Relaxed structures: Fm-3m BaSe(100) on Fd-3m Si(111)

3 cells of BaSe(100) on 5 of Si(111), with [001] along [1-21]; the film is strained by +0.6% and −3.2% in the plane and +0.7% along its normal. The learned potential PET-MAD placed the film on the substrate, for up to three pairs of terminations. DFT then relaxed up to 6 Å on each side of the interface, with the rest of the substrate held and the rest of the film rigid, and the same atoms of each slab alone.

The interface (18 Ba, 5 H, 18 Se and 80 Si atoms), relaxed in r2SCAN+rVV10:
121
Lattice="0 6.6516 0 -9.6007 -3.3258 0 0 0 57.6" pbc="T T F"
H -9.589 -3.32 6.95
H -7.669 0.006 6.95
H -3.829 0.006 6.95
H -5.749 3.332 6.95
H -1.909 3.332 6.95
Si -9.592 -3.322 8.444
Si -7.672 0.004 8.444
Si -3.832 0.004 8.444
Si -5.752 3.33 8.444
Si -1.911 3.33 8.444
Si -7.673 -2.215 9.2
Si -9.593 1.111 9.2
Si -5.753 1.111 9.2
Si -1.913 1.111 9.2
Si -3.833 4.437 9.2
Si -7.671 -2.214 11.549
Si -9.591 1.112 11.549
Si -5.751 1.112 11.549
Si -1.911 1.112 11.549
Si -3.831 4.438 11.549
Si -9.591 -1.106 12.328
Si -5.751 -1.106 12.328
Si -7.671 2.22 12.328
Si -3.831 2.22 12.328
Si -1.911 5.546 12.328
Si -5.76 -1.109 14.675
Si -7.681 2.217 14.675
Si -3.84 2.217 14.675
Si 0 2.217 14.675
Si -1.92 5.543 14.675
Si -7.681 0 15.459
Si -3.84 0 15.459
Si 0 0 15.459
Si -5.76 3.326 15.459
Si -1.92 3.326 15.459
Si -7.681 0 17.811
Si -3.84 0 17.811
Si 0 0 17.811
Si -5.76 3.326 17.811
Si -1.92 3.326 17.811
Si -7.681 -2.217 18.594
Si -5.76 1.109 18.594
Si -1.92 1.109 18.594
Si -3.84 4.434 18.594
Si 0 4.434 18.594
Si -7.681 -2.217 20.946
Si -5.76 1.109 20.946
Si -1.92 1.109 20.946
Si -3.84 4.434 20.946
Si 0 4.434 20.946
Si -5.76 -1.109 21.73
Si -7.681 2.217 21.73
Si -3.84 2.217 21.73
Si 0 2.217 21.73
Si -1.92 5.543 21.73
Si -5.76 -1.109 24.082
Si -7.681 2.217 24.082
Si -3.84 2.217 24.082
Si 0 2.217 24.082
Si -1.92 5.543 24.082
Si -7.681 0 24.866
Si -3.84 0 24.866
Si 0 0 24.866
Si -5.76 3.326 24.866
Si -1.92 3.326 24.866
Si -7.701 0.019 27.221
Si -3.83 0.019 27.221
Si -5.764 3.341 27.204
Si -1.905 3.3 27.239
Si -0.023 6.627 27.239
Si -7.701 -2.206 27.937
Si -3.826 4.445 27.937
Si -5.765 1.12 27.958
Si -1.912 1.091 28.091
Si -0.016 4.418 28.091
Si -7.653 -2.204 30.267
Si -5.767 1.229 30.29
Si -3.88 4.447 30.267
Si -9.542 1.157 30.505
Si -1.991 1.157 30.505
Si -5.766 -0.985 30.884
Si -9.534 -1.159 31.209
Si -7.593 2.326 31.209
Si -3.94 2.326 31.209
Si -1.999 5.493 31.209
Se -9.101 -1.672 33.561
Se -2.438 4.98 33.56
Ba -5.771 4.356 33.768
Ba -8.844 1.493 33.994
Ba -2.696 1.492 33.995
Se -5.77 1.032 34.354
Se -5.774 -1.928 37.304
Ba -8.944 -1.751 37.288
Se -9.018 1.588 37.306
Se -2.529 1.588 37.307
Ba -2.603 4.9 37.289
Ba -5.774 1.443 37.383
Se -8.974 -1.795 40.621
Ba -5.774 -1.795 40.621
Ba -8.974 1.531 40.621
Se -5.774 1.531 40.621
Ba -2.574 1.531 40.621
Se -2.574 4.857 40.621
Ba -8.974 -1.795 43.948
Se -5.774 -1.795 43.948
Se -8.974 1.531 43.948
Ba -5.774 1.531 43.948
Se -2.574 1.531 43.948
Ba -2.574 4.857 43.948
Se -8.97 -1.793 47.275
Ba -5.772 -1.79 47.279
Ba -8.973 1.535 47.279
Se -5.77 1.533 47.275
Ba -2.572 1.535 47.279
Se -2.57 4.859 47.275
Ba -8.972 -1.793 50.528
Se -5.77 -1.792 50.548
Se -8.97 1.534 50.548
Ba -5.771 1.533 50.528
Se -2.569 1.534 50.548
Ba -2.571 4.859 50.528

The strained slab of Fm-3m BaSe(100) alone (18 Ba and 18 Se atoms), relaxed in r2SCAN+rVV10:
36
Lattice="0 6.6516 0 -9.6007 -3.3258 0 0 0 30.24" pbc="T T F"
Se -8.975 -1.78 6.855
Ba -5.777 -1.784 6.876
Ba -8.976 1.547 6.873
Se -5.775 1.547 6.856
Ba -2.578 1.547 6.873
Se -2.576 4.872 6.855
Ba -8.98 -1.781 10.124
Se -5.778 -1.781 10.131
Se -8.978 1.543 10.13
Ba -5.779 1.543 10.126
Se -2.577 1.543 10.129
Ba -2.578 4.871 10.124
Se -8.979 -1.784 13.458
Ba -5.779 -1.784 13.458
Ba -8.979 1.542 13.458
Se -5.779 1.541 13.458
Ba -2.579 1.542 13.458
Se -2.579 4.867 13.458
Ba -8.979 -1.784 16.785
Se -5.779 -1.784 16.785
Se -8.979 1.542 16.785
Ba -5.779 1.541 16.785
Se -2.579 1.542 16.785
Ba -2.579 4.867 16.785
Se -8.976 -1.782 20.112
Ba -5.778 -1.78 20.116
Ba -8.978 1.546 20.116
Se -5.776 1.544 20.112
Ba -2.578 1.546 20.116
Se -2.575 4.87 20.112
Ba -8.977 -1.782 23.366
Se -5.775 -1.782 23.385
Se -8.975 1.544 23.385
Ba -5.777 1.544 23.366
Se -2.575 1.544 23.385
Ba -2.576 4.87 23.366
